Relaxed structures: P31c Si3N4(10-10) on F-43m GaAs(110)

1 cell of Si3N4(10-10) on 2 of GaAs(110), with [0001] along [001]; the film is strained by +3.2% and +0.6% in the plane and −1.2% along its normal. The learned potential PET-MAD placed the film on the substrate, for up to three pairs of terminations. DFT then relaxed up to 6 Å on each side of the interface, with the rest of the substrate held and the rest of the film rigid, and the same atoms of each slab alone.

The strained slab of P31c Si3N4(10-10) alone (48 N and 36 Si atoms), relaxed in r2SCAN+rVV10:
84
Lattice="0 5.6497 0 -7.9899 0 0 0 0 32" pbc="T T F"
Si -6.721 3.874 6.684
N -6.416 5.516 6.844
N -3.609 0.541 6.964
N -5.861 2.563 7.143
N -0.362 3.99 7.15
Si -5.127 0.937 7.327
N -1.004 1.213 7.515
Si -7.948 5.603 7.755
Si -2.622 0.955 8.221
Si -0.874 2.747 8.258
N -2.479 2.658 8.903
Si -5.93 2.7 8.962
N -5.216 1.174 9.121
N -7.573 2.744 9.44
N -5.033 4.074 9.421
N -7.548 5.484 9.431
N -2.377 5.383 9.521
Si -3.307 3.896 9.809
Si -5.899 5.499 9.948
Si -0.918 5.505 10.485
Si -7.897 2.708 11.114
N -0.805 1.266 11.486
N -3.553 3.615 11.535
N -0.857 4.092 11.502
N -5.799 5.426 11.668
N -6.359 2.602 11.972
Si -5.169 3.877 12.21
Si -2.178 3.873 12.589
Si -6.171 1.047 12.784
Si -1.175 1.051 13.164
N -2.366 5.428 13.403
N -1.822 2.587 13.709
N -7.558 0.746 13.797
N -4.861 1.26 13.924
N -4.778 4.101 13.895
Si -3.871 5.535 14.299
Si -4.907 2.706 14.901
Si -1.888 2.713 15.442
Si -7.333 1.083 15.484
N -6.484 2.618 15.691
N -1.026 1.28 15.98
N -3.545 2.714 16
N -1.025 4.104 16.018
N -3.546 5.533 16.004
N -6.481 5.442 16.305
Si -7.332 3.91 16.516
Si -1.888 5.538 16.557
Si -4.908 5.531 17.103
Si -3.87 2.711 17.704
N -4.779 1.278 18.108
N -4.86 4.085 18.081
N -7.56 3.571 18.201
N -1.826 5.41 18.29
N -2.364 2.602 18.599
Si -1.174 3.877 18.837
Si -6.173 3.873 19.216
Si -2.176 1.047 19.41
Si -5.17 1.051 19.791
N -6.361 5.428 20.03
N -5.817 2.587 20.336
N -3.563 0.746 20.424
N -0.861 1.263 20.494
N -0.807 4.089 20.515
Si -7.897 5.531 20.884
Si -0.922 2.674 21.505
Si -5.91 2.66 22.046
Si -3.312 1.05 22.159
N -2.393 2.549 22.45
N -5.037 1.232 22.566
N -7.558 2.652 22.564
N -7.575 5.556 22.56
N -5.216 3.98 22.865
Si -5.929 5.498 23.017
N -2.485 5.469 23.074
Si -0.887 5.556 23.726
Si -2.632 3.764 23.761
Si -7.966 2.771 24.232
N -1.018 4.027 24.474
Si -5.132 3.74 24.664
N -0.377 1.15 24.839
N -5.867 5.374 24.841
N -3.618 3.348 25.017
N -6.435 2.687 25.151
Si -6.735 1.039 25.282

The interface (24 As, 24 Ga, 48 N and 36 Si atoms), relaxed in r2SCAN+rVV10:
132
Lattice="0 5.6497 0 -7.9899 0 0 0 0 57.6" pbc="T T F"
As -4.003 1.229 7.105
As -0.008 1.229 7.105
Ga -6 2.421 7.774
Ga -2.005 2.421 7.774
Ga -3.996 0.015 9.258
Ga -0.001 0.015 9.258
As -5.995 4.246 9.358
As -2 4.246 9.358
As -3.996 1.387 11.324
As -0.001 1.387 11.324
Ga -5.992 2.811 11.356
Ga -1.998 2.811 11.356
Ga -3.995 0 13.337
Ga 0 0 13.337
As -5.992 4.237 13.337
As -1.998 4.237 13.337
As -3.995 1.412 15.335
As 0 1.412 15.335
Ga -5.992 2.825 15.335
Ga -1.998 2.825 15.335
Ga -3.995 0 17.332
Ga 0 0 17.332
As -5.992 4.237 17.332
As -1.998 4.237 17.332
As -3.995 1.412 19.33
As 0 1.412 19.33
Ga -5.992 2.825 19.33
Ga -1.998 2.825 19.33
Ga -3.995 0 21.327
Ga 0 0 21.327
As -5.992 4.237 21.327
As -1.998 4.237 21.327
As -3.995 1.412 23.325
As 0 1.412 23.325
Ga -5.992 2.825 23.325
Ga -1.998 2.825 23.325
As -5.99 4.277 25.29
Ga -3.932 5.619 25.291
Ga -0.059 5.615 25.268
As -1.995 4.151 25.436
As -3.98 1.415 27.249
As -0.016 1.423 27.206
Ga -5.98 2.795 27.215
Ga -2.009 2.822 27.641
Ga -7.753 5.64 29.111
Ga -4.116 0.114 29.264
As -5.898 4.101 29.26
As -1.991 4.462 29.633
N -7.231 1.446 30.386
N -1.977 1.511 30.59
N -4.6 1.354 30.667
Si -5.899 2.362 30.897
Si -0.563 1.42 31.31
Si -3.254 1.414 31.647
Si -2.316 4.184 32.14
N -6.052 3.055 32.544
N -3.282 2.839 32.647
N -3.189 5.611 32.623
N -0.35 1.503 32.971
N -0.76 4.298 33.032
Si -7.592 3.011 33.371
Si -4.666 2.97 33.672
Si -0.67 0.146 33.971
Si -3.655 0.128 34.285
N -4.821 1.422 34.532
N -4.368 4.264 34.83
N -2.062 0.388 34.958
N -7.169 2.81 35.031
N -7.339 5.616 35.09
Si -6.317 1.33 35.439
Si -7.367 4.169 36.065
Si -1.811 0.114 36.63
Si -4.356 4.133 36.588
N -0.962 4.229 36.837
N -6.014 1.314 37.15
N -6.013 4.133 37.146
N -3.494 5.567 37.126
N -3.493 2.743 37.164
N -0.96 1.405 37.451
Si -4.356 1.308 37.703
Si -1.81 2.937 37.662
Si -7.376 1.316 38.249
Si -6.339 4.136 38.85
N -7.328 2.761 39.227
N -2.038 3.276 39.347
N -7.247 5.569 39.254
N -4.294 1.437 39.436
N -4.832 4.245 39.745
Si -3.642 2.97 39.983
Si -0.651 2.974 40.362
Si -4.644 0.15 40.557
Si -7.639 0.146 40.937
N -0.84 1.419 41.176
N -0.295 4.26 41.482
N -6.031 0.451 41.57
N -3.251 2.746 41.668
N -3.335 5.588 41.697
Si -2.344 1.312 42.072
Si -3.38 4.141 42.674
Si -0.362 4.133 43.215
Si -5.806 0.114 43.257
N -4.957 4.229 43.464
N -2.019 1.314 43.777
N -7.488 2.743 43.791
N -2.018 4.133 43.773
N -7.489 5.567 43.753
N -4.954 1.405 44.078
Si -0.361 1.308 44.33
Si -5.805 2.937 44.289
Si -3.381 1.316 44.876
Si -2.343 4.142 45.463
N -3.336 2.772 45.844
N -3.231 5.587 45.886
N -6.045 3.253 45.977
N -0.31 1.416 46.073
N -0.841 4.243 46.349
Si -7.671 2.977 46.595
Si -4.63 3.023 46.977
Si -0.642 0.108 47.218
Si -3.585 0.14 47.573
N -4.78 1.439 47.808
N -4.262 4.276 48.083
N -7.218 5.499 48.245
N -2.009 0.382 48.255
Si -6.384 1.277 48.285
N -7.288 2.689 48.256
Si -7.31 4.036 49.447
Si -4.556 4.364 49.832
Si -1.981 5.207 49.811
N -0.792 4.198 50.155
N -5.962 3.828 50.376
N -3.456 5.341 50.512

The strained slab of P31c Si3N4(10-10) alone (48 N and 36 Si atoms), relaxed in r2SCAN+rVV10:
84
Lattice="0 5.6497 0 -7.9899 0 0 0 0 33.6" pbc="T T F"
N -7.44 2.493 6.736
N -1.974 1.001 6.889
N -4.782 1.37 7.105
Si -0.567 1.546 7.418
Si -5.976 2.366 7.454
Si -3.317 1.21 7.825
Si -2.381 4.098 8.948
N -3.223 2.675 9.009
N -6.003 3.205 8.996
N -3.291 5.506 9.004
N -0.272 1.463 9.173
N -0.777 4.272 9.445
Si -7.577 2.975 9.685
Si -4.634 2.939 10.035
Si -0.642 0.203 10.277
Si -3.672 0.147 10.663
N -4.833 1.419 10.906
N -4.309 4.239 11.191
N -2.049 0.424 11.287
N -7.221 2.774 11.377
N -7.335 5.608 11.421
Si -6.337 1.327 11.791
Si -7.373 4.155 12.392
Si -4.356 4.129 12.929
Si -1.81 0.109 12.971
N -0.961 4.224 13.178
N -6.013 1.309 13.491
N -3.492 2.738 13.505
N -6.012 4.128 13.487
N -3.493 5.562 13.467
N -0.959 1.4 13.792
Si -4.355 1.304 14.044
Si -1.809 2.932 14.002
Si -7.375 1.311 14.59
Si -6.338 4.131 15.191
N -7.327 2.757 15.568
N -7.246 5.564 15.595
N -2.037 3.271 15.688
N -4.293 1.433 15.777
N -4.831 4.24 16.086
Si -3.641 2.965 16.324
Si -0.65 2.97 16.703
Si -4.643 0.145 16.897
Si -7.638 0.141 17.278
N -0.839 1.415 17.517
N -0.294 4.255 17.823
N -6.03 0.446 17.911
N -3.25 2.741 18.009
N -3.334 5.583 18.038
Si -2.343 1.307 18.413
Si -3.379 4.136 19.015
Si -5.805 0.109 19.598
Si -0.361 4.129 19.556
N -4.956 4.224 19.805
N -2.018 1.309 20.117
N -7.487 2.738 20.132
N -2.017 4.128 20.114
N -7.488 5.562 20.094
N -4.953 1.4 20.419
Si -5.804 2.932 20.63
Si -0.36 1.304 20.671
Si -3.38 1.311 21.217
Si -2.342 4.137 21.804
N -3.335 2.768 22.185
N -3.23 5.582 22.227
N -6.044 3.248 22.317
N -0.309 1.412 22.414
N -0.84 4.238 22.69
Si -7.67 2.972 22.936
Si -4.629 3.018 23.317
Si -0.641 0.104 23.558
Si -3.584 0.135 23.914
N -4.779 1.434 24.149
N -4.261 4.271 24.424
N -2.008 0.377 24.596
Si -6.383 1.272 24.626
N -7.287 2.685 24.597
N -7.217 5.494 24.586
Si -7.309 4.031 25.788
Si -4.555 4.359 26.173
Si -1.98 5.202 26.152
N -0.791 4.193 26.496
N -5.961 3.823 26.717
N -3.455 5.336 26.853
